Relaxed structures from a DFT study of the fcc Cu(111) / hcp Ru(10-10) junction

They can include metastable forms and reference structures, such as a clean host or a free molecule. Learned potentials proposed many of the starting structures, and made any amorphous part.

The stack (Cu50Ru50), relaxed in r2SCAN under constraints:
100
Lattice="6.7877 0 0 -3.0093 8.3224 0 0 0 34" pbc="T T F"
Cu 5.244 0.247 6.5
Cu 0.871 1.08 6.5
Cu 3.285 1.912 6.5
Cu 5.699 2.744 6.5
Cu 1.325 3.576 6.5
Cu 3.739 4.409 6.5
Cu -0.634 5.241 6.5
Cu 1.78 6.073 6.5
Cu 4.194 6.905 6.5
Cu -0.179 7.737 6.5
Cu 3.803 0.531 8.549
Cu 6.218 1.363 8.549
Cu 1.844 2.195 8.549
Cu 4.258 3.027 8.549
Cu -0.115 3.86 8.549
Cu 2.299 4.692 8.549
Cu 4.713 5.524 8.549
Cu 0.339 6.356 8.549
Cu 2.754 7.189 8.549
Cu -1.62 8.021 8.549
Cu 2.302 0.779 10.579
Cu 4.73 1.625 10.582
Cu 0.39 2.499 10.592
Cu 2.808 3.336 10.6
Cu 5.233 4.155 10.605
Cu 0.883 4.986 10.602
Cu 3.324 5.807 10.569
Cu -1.045 6.623 10.558
Cu 1.328 7.491 10.579
Cu 3.684 8.32 10.609
Cu 3.132 1.898 12.543
Cu 1.987 6.184 12.549
Cu -2.351 6.98 12.536
Cu 5.598 2.704 12.563
Cu 0.782 1.18 12.661
Cu 1.318 3.624 12.698
Cu 3.79 4.441 12.742
Cu -0.53 5.268 12.685
Cu -0.009 7.704 12.658
Cu 5.28 0.288 12.85
Cu 1.893 0.3 14.56
Cu 4.138 1.997 14.589
Cu -0.63 3.689 14.589
Cu 1.394 5.246 14.588
Cu 3.413 6.951 14.582
Cu -0.395 1.164 15.078
Cu 1.717 2.777 15.079
Cu -0.956 6.153 15.068
Cu 1.162 7.776 15.085
Cu 3.773 4.471 15.196
Ru 2.95 1.14 16.74
Ru -2.188 7.798 16.737
Ru 5.069 2.809 16.768
Ru 0.381 4.47 16.763
Ru 2.48 6.131 16.767
Ru 5.28 0.308 17.496
Ru 0.613 1.973 17.505
Ru 2.717 3.635 17.518
Ru 4.832 5.305 17.517
Ru 0.148 6.966 17.505
Ru 1.885 0.308 19.051
Ru 3.999 1.97 19.056
Ru -0.673 3.638 19.068
Ru 1.434 5.302 19.067
Ru 3.549 6.969 19.055
Ru 6.335 1.14 19.82
Ru 1.662 2.803 19.827
Ru 3.774 4.47 19.824
Ru -0.903 6.136 19.827
Ru 1.212 7.799 19.819
Ru 2.941 1.139 21.413
Ru 5.054 2.804 21.414
Ru 0.379 4.469 21.417
Ru 2.492 6.134 21.413
Ru -2.182 7.8 21.413
Ru 5.277 0.308 22.208
Ru 0.603 1.972 22.209
Ru 2.717 3.636 22.21
Ru 4.829 5.302 22.21
Ru 0.155 6.967 22.209
Ru 1.883 0.308 23.773
Ru 3.996 1.972 23.773
Ru -0.679 3.637 23.773
Ru 1.435 5.301 23.773
Ru 3.548 6.966 23.773
Ru 6.333 1.14 24.564
Ru 1.659 2.804 24.564
Ru 3.772 4.469 24.564
Ru -0.903 6.133 24.564
Ru 1.21 7.798 24.564
Ru 2.939 1.14 26.13
Ru 5.052 2.804 26.13
Ru 0.378 4.469 26.13
Ru 2.491 6.133 26.13
Ru -2.183 7.798 26.13
Ru 5.276 0.308 26.921
Ru 0.602 1.972 26.921
Ru 2.715 3.637 26.921
Ru 4.828 5.301 26.921
Ru 0.154 6.966 26.921

The stack (Cu50Ru50), relaxed in r2SCAN under constraints:
100
Lattice="6.7877 0 0 -3.0093 8.3224 0 0 0 34" pbc="T T F"
Cu 5.244 0.247 6.5
Cu 0.871 1.08 6.5
Cu 3.285 1.912 6.5
Cu 5.699 2.744 6.5
Cu 1.325 3.576 6.5
Cu 3.739 4.409 6.5
Cu -0.634 5.241 6.5
Cu 1.78 6.073 6.5
Cu 4.194 6.905 6.5
Cu -0.179 7.737 6.5
Cu 3.803 0.531 8.549
Cu 6.218 1.363 8.549
Cu 1.844 2.195 8.549
Cu 4.258 3.027 8.549
Cu -0.115 3.86 8.549
Cu 2.299 4.692 8.549
Cu 4.713 5.524 8.549
Cu 0.339 6.356 8.549
Cu 2.754 7.189 8.549
Cu -1.62 8.021 8.549
Cu 2.404 0.817 10.565
Cu 4.756 1.68 10.602
Cu 0.348 2.462 10.593
Cu 2.761 3.278 10.571
Cu 5.21 4.151 10.595
Cu 0.852 5.006 10.596
Cu 3.267 5.827 10.607
Cu -1.085 6.649 10.606
Cu 1.355 7.485 10.586
Cu 3.789 8.287 10.555
Cu 5.498 0.367 12.517
Cu 3.598 4.361 12.535
Cu 1.081 1.082 12.58
Cu 1.198 3.618 12.577
Cu -0.659 5.252 12.642
Cu -0.027 7.822 12.601
Cu 1.806 6.155 12.745
Cu 4.283 6.905 12.731
Cu 3.392 1.899 12.801
Cu 5.658 2.851 12.758
Cu -0.011 1.62 14.563
Cu 2.292 3.294 14.58
Cu 4.383 5.03 14.58
Cu -0.383 6.605 14.597
Cu 1.621 8.225 14.579
Cu 2.346 0.784 15.034
Cu -0.101 4.115 15.026
Cu 4.532 2.466 15.107
Cu 4.035 7.478 15.147
Cu 1.98 5.767 15.177
Ru 1.125 2.46 16.726
Ru 5.784 0.795 16.752
Ru 3.254 4.127 16.759
Ru -1.431 5.791 16.765
Ru 0.667 7.452 16.767
Ru 3.454 1.628 17.498
Ru 5.584 3.294 17.5
Ru 0.902 4.954 17.51
Ru 3.014 6.623 17.52
Ru -1.666 8.289 17.507
Ru 0.068 1.63 19.051
Ru 2.18 3.291 19.051
Ru 4.297 4.957 19.063
Ru -0.381 6.622 19.068
Ru 1.73 8.288 19.06
Ru 2.403 0.798 19.823
Ru 4.518 2.461 19.817
Ru -0.155 4.124 19.824
Ru 1.957 5.788 19.824
Ru 4.068 7.457 19.825
Ru 5.798 0.799 21.412
Ru 1.123 2.461 21.413
Ru 3.237 4.125 21.412
Ru -1.438 5.791 21.415
Ru 0.675 7.455 21.414
Ru 3.461 1.63 22.208
Ru 5.573 3.294 22.208
Ru 0.9 4.958 22.209
Ru 3.012 6.623 22.209
Ru -1.662 8.288 22.209
Ru 0.066 1.63 23.773
Ru 2.179 3.294 23.773
Ru 4.292 4.959 23.773
Ru -0.382 6.623 23.773
Ru 1.731 8.288 23.773
Ru 2.403 0.798 24.563
Ru 4.517 2.462 24.563
Ru -0.158 4.127 24.563
Ru 1.955 5.791 24.563
Ru 4.068 7.456 24.563
Ru 5.797 0.798 26.13
Ru 1.123 2.462 26.13
Ru 3.236 4.127 26.13
Ru -1.439 5.791 26.13
Ru 0.675 7.456 26.13
Ru 3.46 1.63 26.92
Ru 5.573 3.294 26.92
Ru 0.899 4.959 26.92
Ru 3.012 6.623 26.92
Ru -1.663 8.288 26.92

The stack (Cu50Ru50), relaxed in r2SCAN under constraints:
100
Lattice="6.7877 0 0 -3.0093 8.3224 0 0 0 34" pbc="T T F"
Cu 5.244 0.247 6.5
Cu 0.871 1.08 6.5
Cu 3.285 1.912 6.5
Cu 5.699 2.744 6.5
Cu 1.325 3.576 6.5
Cu 3.739 4.409 6.5
Cu -0.634 5.241 6.5
Cu 1.78 6.073 6.5
Cu 4.194 6.905 6.5
Cu -0.179 7.737 6.5
Cu 3.803 0.531 8.549
Cu 6.218 1.363 8.549
Cu 1.844 2.195 8.549
Cu 4.258 3.027 8.549
Cu -0.115 3.86 8.549
Cu 2.299 4.692 8.549
Cu 4.713 5.524 8.549
Cu 0.339 6.356 8.549
Cu 2.754 7.189 8.549
Cu -1.62 8.021 8.549
Cu 3.267 5.767 10.534
Cu 2.351 0.812 10.601
Cu 4.794 1.659 10.61
Cu 0.432 2.47 10.606
Cu 2.825 3.314 10.611
Cu 5.218 4.151 10.628
Cu 0.835 4.949 10.575
Cu -1.072 6.639 10.563
Cu 1.306 7.529 10.561
Cu 3.711 8.313 10.601
Cu 1.798 6.166 12.446
Cu 4.227 6.811 12.475
Cu 3.325 1.924 12.607
Cu -0.941 2.785 12.618
Cu 0.914 1.059 12.709
Cu 1.434 3.634 12.698
Cu -0.593 5.313 12.674
Cu -0.131 7.731 12.676
Cu 5.322 0.299 12.786
Cu 3.792 4.384 12.817
Cu 2.487 0.795 14.609
Cu 4.597 2.43 14.598
Cu -0.03 4.044 14.605
Cu 2.161 5.646 14.621
Cu -2.658 7.558 14.617
Cu 0.128 1.62 15.116
Cu 2.312 3.241 15.117
Cu 4.502 5.003 15.142
Cu -0.258 6.587 15.068
Cu 1.761 8.198 15.17
Ru 3.571 1.599 16.787
Ru -1.111 3.269 16.782
Ru 1.002 4.931 16.769
Ru 3.126 6.597 16.776
Ru -1.546 8.26 16.775
Ru 5.909 0.767 17.529
Ru 1.23 2.434 17.525
Ru 3.342 4.102 17.524
Ru -1.326 5.768 17.539
Ru 0.783 7.423 17.541
Ru 2.512 0.771 19.086
Ru 4.626 2.435 19.081
Ru -0.047 4.098 19.082
Ru 2.065 5.762 19.082
Ru -2.608 7.429 19.085
Ru 0.175 1.603 19.846
Ru 2.29 3.267 19.844
Ru 4.403 4.932 19.845
Ru 1.841 8.258 19.847
Ru -0.272 6.595 19.854
Ru 3.57 1.603 21.437
Ru -1.104 3.267 21.437
Ru 1.01 4.93 21.439
Ru 3.122 6.596 21.437
Ru -1.553 8.262 21.439
Ru 5.907 0.77 22.233
Ru 1.233 2.435 22.233
Ru 3.347 4.099 22.233
Ru -1.328 5.763 22.233
Ru 0.785 7.428 22.233
Ru 2.515 0.77 23.798
Ru 4.628 2.435 23.798
Ru -0.046 4.099 23.798
Ru 2.067 5.764 23.798
Ru -2.608 7.428 23.798
Ru 0.178 1.603 24.588
Ru 2.291 3.267 24.588
Ru 4.404 4.932 24.588
Ru -0.27 6.596 24.588
Ru 1.843 8.261 24.588
Ru 3.572 1.603 26.155
Ru -1.103 3.267 26.155
Ru 1.01 4.932 26.155
Ru 3.123 6.596 26.155
Ru -1.551 8.261 26.155
Ru 5.909 0.77 26.945
Ru 1.234 2.435 26.945
Ru 3.347 4.099 26.945
Ru -1.327 5.764 26.945
Ru 0.786 7.428 26.945

The stack (Cu50Ru50), relaxed in r2SCAN under constraints:
100
Lattice="6.7877 0 0 -3.0093 8.3224 0 0 0 34" pbc="T T F"
Cu 5.244 0.247 6.5
Cu 0.871 1.08 6.5
Cu 3.285 1.912 6.5
Cu 5.699 2.744 6.5
Cu 1.325 3.576 6.5
Cu 3.739 4.409 6.5
Cu -0.634 5.241 6.5
Cu 1.78 6.073 6.5
Cu 4.194 6.905 6.5
Cu -0.179 7.737 6.5
Cu 3.803 0.531 8.549
Cu 6.218 1.363 8.549
Cu 1.844 2.195 8.549
Cu 4.258 3.027 8.549
Cu -0.115 3.86 8.549
Cu 2.299 4.692 8.549
Cu 4.713 5.524 8.549
Cu 0.339 6.356 8.549
Cu 2.754 7.189 8.549
Cu -1.62 8.021 8.549
Cu 2.366 0.818 10.606
Cu 4.786 1.655 10.596
Cu 0.418 2.473 10.581
Cu 2.841 3.303 10.56
Cu 5.251 4.144 10.575
Cu 0.841 4.974 10.591
Cu 3.242 5.8 10.578
Cu -1.115 6.648 10.592
Cu 1.312 7.479 10.602
Cu 3.731 8.311 10.6
Cu -0.962 2.779 12.637
Cu 1.473 3.578 12.579
Cu 3.854 4.42 12.585
Cu 4.155 6.873 12.606
Cu 5.299 0.31 12.651
Cu 0.924 1.134 12.681
Cu 3.352 1.948 12.655
Cu -0.629 5.318 12.662
Cu 1.746 6.073 12.653
Cu -0.152 7.756 12.651
Cu 0.176 4.018 14.516
Cu -1.785 7.928 14.539
Cu 4.439 3.077 14.62
Cu 2.56 4.705 14.595
Cu 2.598 7.229 14.62
Cu 3.755 0.558 14.655
Cu 6.268 1.395 14.918
Cu 1.923 2.241 14.898
Cu 0.272 6.516 14.949
Cu -1.912 5.437 14.977
Ru 2.005 0.233 16.727
Ru -0.604 3.476 16.721
Ru 1.514 5.175 16.747
Ru 4.099 1.854 16.756
Ru 3.681 6.861 16.76
Ru 3.883 4.354 17.449
Ru 1.302 7.677 17.445
Ru -0.359 1.029 17.54
Ru 1.769 2.683 17.53
Ru -0.799 6.013 17.477
Ru 0.469 4.354 19.032
Ru 2.593 6.016 19.013
Ru -2.068 7.678 19.038
Ru 3.048 1.019 19.058
Ru 5.147 2.691 19.058
Ru 5.382 0.188 19.806
Ru 0.704 1.856 19.811
Ru 2.812 3.521 19.805
Ru -1.866 5.186 19.798
Ru 0.265 6.845 19.797
Ru 1.987 0.188 21.399
Ru 4.098 1.855 21.398
Ru -0.578 3.522 21.399
Ru 1.536 5.184 21.394
Ru 3.65 6.849 21.395
Ru -0.353 1.022 22.193
Ru 1.762 2.689 22.193
Ru 3.873 4.354 22.193
Ru -0.8 6.016 22.187
Ru 1.314 7.678 22.194
Ru 3.042 1.023 23.755
Ru 5.155 2.687 23.755
Ru 0.48 4.352 23.755
Ru 2.593 6.016 23.755
Ru -2.081 7.681 23.755
Ru 5.379 0.191 24.545
Ru 0.704 1.855 24.545
Ru 2.818 3.52 24.545
Ru -1.857 5.184 24.545
Ru 0.256 6.849 24.545
Ru 1.985 0.191 26.112
Ru 4.098 1.855 26.112
Ru -0.576 3.52 26.112
Ru 1.537 5.184 26.112
Ru 3.65 6.849 26.112
Ru -0.352 1.023 26.902
Ru 1.761 2.687 26.902
Ru 3.874 4.352 26.902
Ru -0.8 6.016 26.902
Ru 1.313 7.681 26.902

The stack (Cu49Ru50), relaxed in r2SCAN under constraints:
99
Lattice="6.7877 0 0 -3.0093 8.3224 0 0 0 34" pbc="T T F"
Cu 5.244 0.247 6.5
Cu 0.871 1.08 6.5
Cu 3.285 1.912 6.5
Cu 5.699 2.744 6.5
Cu 1.325 3.576 6.5
Cu 3.739 4.409 6.5
Cu -0.634 5.241 6.5
Cu 1.78 6.073 6.5
Cu 4.194 6.905 6.5
Cu -0.179 7.737 6.5
Cu 3.803 0.531 8.549
Cu 6.218 1.363 8.549
Cu 1.844 2.195 8.549
Cu 4.258 3.027 8.549
Cu -0.115 3.86 8.549
Cu 2.299 4.692 8.549
Cu 4.713 5.524 8.549
Cu 0.339 6.356 8.549
Cu 2.754 7.189 8.549
Cu -1.62 8.021 8.549
Cu 2.35 0.812 10.606
Cu 4.768 1.661 10.569
Cu 0.417 2.467 10.608
Cu 2.831 3.316 10.578
Cu 5.25 4.141 10.585
Cu 0.868 4.972 10.597
Cu 3.264 5.812 10.589
Cu -1.1 6.632 10.574
Cu 1.312 7.474 10.576
Cu 3.745 8.305 10.595
Cu 5.303 0.307 12.564
Cu 3.301 1.925 12.623
Cu 5.758 2.749 12.627
Cu 1.43 3.588 12.628
Cu 3.834 4.45 12.619
Cu -0.569 5.287 12.641
Cu -2.497 6.908 12.621
Cu -0.151 7.726 12.621
Cu 1.825 6.129 12.661
Cu 0.911 1.07 12.76
Cu 3.839 0.445 14.537
Cu -0.044 3.894 14.54
Cu 2.953 7.404 14.524
Cu 4.245 3.034 14.617
Cu 2.433 4.774 14.637
Cu 1.881 2.236 14.819
Cu -1.978 5.574 14.818
Cu 0.385 6.412 14.828
Cu -0.497 1.433 14.859
Ru -1.583 8.086 16.404
Ru 3.556 1.477 16.675
Ru 5.654 3.127 16.696
Ru 0.971 4.737 16.691
Ru 3.077 6.371 16.664
Ru 5.895 0.576 17.366
Ru 1.197 2.214 17.383
Ru 3.311 3.926 17.371
Ru -1.357 5.638 17.391
Ru 0.737 7.275 17.366
Ru 2.476 0.591 18.916
Ru 4.602 2.267 18.944
Ru -0.079 3.926 18.95
Ru 2.026 5.586 18.944
Ru 4.152 7.261 18.915
Ru 0.146 1.417 19.692
Ru 2.26 3.082 19.691
Ru 4.368 4.771 19.692
Ru -0.305 6.436 19.694
Ru 1.809 8.087 19.694
Ru 3.533 1.426 21.281
Ru 5.65 3.096 21.292
Ru 0.979 4.757 21.292
Ru 3.095 6.428 21.282
Ru -1.585 8.088 21.29
Ru 5.872 0.598 22.082
Ru 1.2 2.261 22.082
Ru 3.314 3.927 22.082
Ru -1.358 5.592 22.082
Ru 0.756 7.255 22.082
Ru 2.482 0.598 23.645
Ru 4.595 2.262 23.645
Ru -0.08 3.927 23.645
Ru 2.034 5.591 23.645
Ru 4.147 7.256 23.645
Ru 0.144 1.43 24.436
Ru 2.258 3.094 24.436
Ru 4.371 4.759 24.436
Ru -0.304 6.423 24.436
Ru 1.81 8.088 24.436
Ru 3.538 1.43 26.002
Ru 5.651 3.094 26.002
Ru 0.977 4.759 26.002
Ru 3.09 6.423 26.002
Ru -1.584 8.088 26.002
Ru 5.876 0.598 26.793
Ru 1.201 2.262 26.793
Ru 3.314 3.927 26.793
Ru -1.36 5.591 26.793
Ru 0.753 7.256 26.793

One of the parted halves (Cu50), relaxed in r2SCAN with the first 20 atoms held:
50
Lattice="6.7877 0 0 -3.0093 8.3224 0 0 0 34" pbc="T T F"
Cu 5.244 0.247 6.5
Cu 0.871 1.08 6.5
Cu 3.285 1.912 6.5
Cu 5.699 2.744 6.5
Cu 1.325 3.576 6.5
Cu 3.739 4.409 6.5
Cu -0.634 5.241 6.5
Cu 1.78 6.073 6.5
Cu 4.194 6.905 6.5
Cu -0.179 7.737 6.5
Cu 3.803 0.531 8.549
Cu 6.218 1.363 8.549
Cu 1.844 2.195 8.549
Cu 4.258 3.027 8.549
Cu -0.115 3.86 8.549
Cu 2.299 4.692 8.549
Cu 4.713 5.524 8.549
Cu 0.339 6.356 8.549
Cu 2.754 7.189 8.549
Cu -1.62 8.021 8.549
Cu 2.364 0.815 10.588
Cu 4.779 1.648 10.587
Cu 0.405 2.479 10.588
Cu 2.82 3.312 10.587
Cu 5.234 4.145 10.587
Cu 0.86 4.977 10.589
Cu 3.274 5.809 10.587
Cu -1.099 6.641 10.588
Cu 1.315 7.473 10.587
Cu 3.729 8.306 10.587
Cu 5.3 0.269 12.628
Cu 0.925 1.1 12.628
Cu 3.339 1.933 12.627
Cu 5.755 2.765 12.629
Cu 1.381 3.597 12.628
Cu 3.794 4.429 12.627
Cu -0.579 5.261 12.628
Cu 1.836 6.094 12.628
Cu 4.25 6.925 12.626
Cu -0.123 7.758 12.627
Cu 3.857 0.552 14.649
Cu 1.897 2.217 14.648
Cu 4.313 3.049 14.648
Cu 2.351 4.714 14.648
Cu 4.766 5.546 14.65
Cu 0.392 6.378 14.649
Cu 2.808 7.211 14.648
Cu -1.566 8.041 14.648
Cu 6.271 1.385 14.652
Cu -0.062 3.882 14.651

One of the parted halves (Ru50), relaxed in r2SCAN with the first 20 atoms held:
50
Lattice="6.7877 0 0 -3.0093 8.3224 0 0 0 34" pbc="T T F"
Ru 0.066 1.63 23.773
Ru 2.179 3.294 23.773
Ru 4.292 4.959 23.773
Ru -0.382 6.623 23.773
Ru 1.731 8.288 23.773
Ru 2.403 0.798 24.563
Ru 4.517 2.462 24.563
Ru -0.158 4.127 24.563
Ru 1.955 5.791 24.563
Ru 4.068 7.456 24.563
Ru 5.797 0.798 26.13
Ru 1.123 2.462 26.13
Ru 3.236 4.127 26.13
Ru -1.439 5.791 26.13
Ru 0.675 7.456 26.13
Ru 3.46 1.63 26.92
Ru 5.573 3.294 26.92
Ru 0.899 4.959 26.92
Ru 3.012 6.623 26.92
Ru -1.663 8.288 26.92
Ru 5.797 0.798 16.786
Ru 1.123 2.461 16.785
Ru 3.235 4.127 16.786
Ru -1.438 5.79 16.785
Ru 0.675 7.455 16.785
Ru 3.46 1.63 17.505
Ru 5.573 3.295 17.505
Ru 0.898 4.958 17.506
Ru 3.012 6.623 17.505
Ru -1.663 8.287 17.505
Ru 0.066 1.629 19.047
Ru 2.179 3.294 19.047
Ru 4.293 4.959 19.047
Ru -0.382 6.623 19.047
Ru 1.732 8.288 19.047
Ru 2.403 0.798 19.833
Ru 4.516 2.462 19.833
Ru -0.158 4.126 19.833
Ru 1.955 5.791 19.833
Ru 4.068 7.455 19.833
Ru 5.797 0.798 21.416
Ru 1.123 2.462 21.416
Ru 3.236 4.127 21.416
Ru -1.439 5.791 21.416
Ru 0.674 7.456 21.416
Ru 3.46 1.63 22.21
Ru 5.573 3.294 22.21
Ru 0.899 4.959 22.21
Ru 3.012 6.623 22.21
Ru -1.663 8.288 22.21

One of the parted halves (Ru50, net moment 2.1 μB), relaxed in r2SCAN with the first 20 atoms held:
50
Lattice="6.7877 0 0 -3.0093 8.3224 0 0 0 34" pbc="T T F"
Ru 0.066 1.63 23.773
Ru 2.179 3.294 23.773
Ru 4.292 4.959 23.773
Ru -0.382 6.623 23.773
Ru 1.731 8.288 23.773
Ru 2.403 0.798 24.563
Ru 4.517 2.462 24.563
Ru -0.158 4.127 24.563
Ru 1.955 5.791 24.563
Ru 4.068 7.456 24.563
Ru 5.797 0.798 26.13
Ru 1.123 2.462 26.13
Ru 3.236 4.127 26.13
Ru -1.439 5.791 26.13
Ru 0.675 7.456 26.13
Ru 3.46 1.63 26.92
Ru 5.573 3.294 26.92
Ru 0.899 4.959 26.92
Ru 3.012 6.623 26.92
Ru -1.663 8.288 26.92
Ru 5.797 0.798 16.791
Ru 1.124 2.461 16.792
Ru 3.234 4.128 16.79
Ru -1.438 5.791 16.791
Ru 0.675 7.455 16.792
Ru 3.461 1.63 17.506
Ru 5.574 3.294 17.507
Ru 0.898 4.958 17.506
Ru 3.013 6.623 17.507
Ru -1.662 8.288 17.506
Ru 0.066 1.628 19.048
Ru 2.18 3.295 19.047
Ru 4.292 4.959 19.048
Ru -0.382 6.623 19.047
Ru 1.732 8.288 19.047
Ru 2.403 0.798 19.832
Ru 4.517 2.462 19.832
Ru -0.158 4.126 19.832
Ru 1.955 5.791 19.833
Ru 4.069 7.455 19.833
Ru 5.797 0.797 21.416
Ru 1.123 2.462 21.416
Ru 3.236 4.127 21.416
Ru -1.439 5.791 21.416
Ru 0.675 7.455 21.416
Ru 3.46 1.63 22.21
Ru 5.573 3.294 22.21
Ru 0.899 4.959 22.21
Ru 3.012 6.623 22.21
Ru -1.663 8.288 22.21
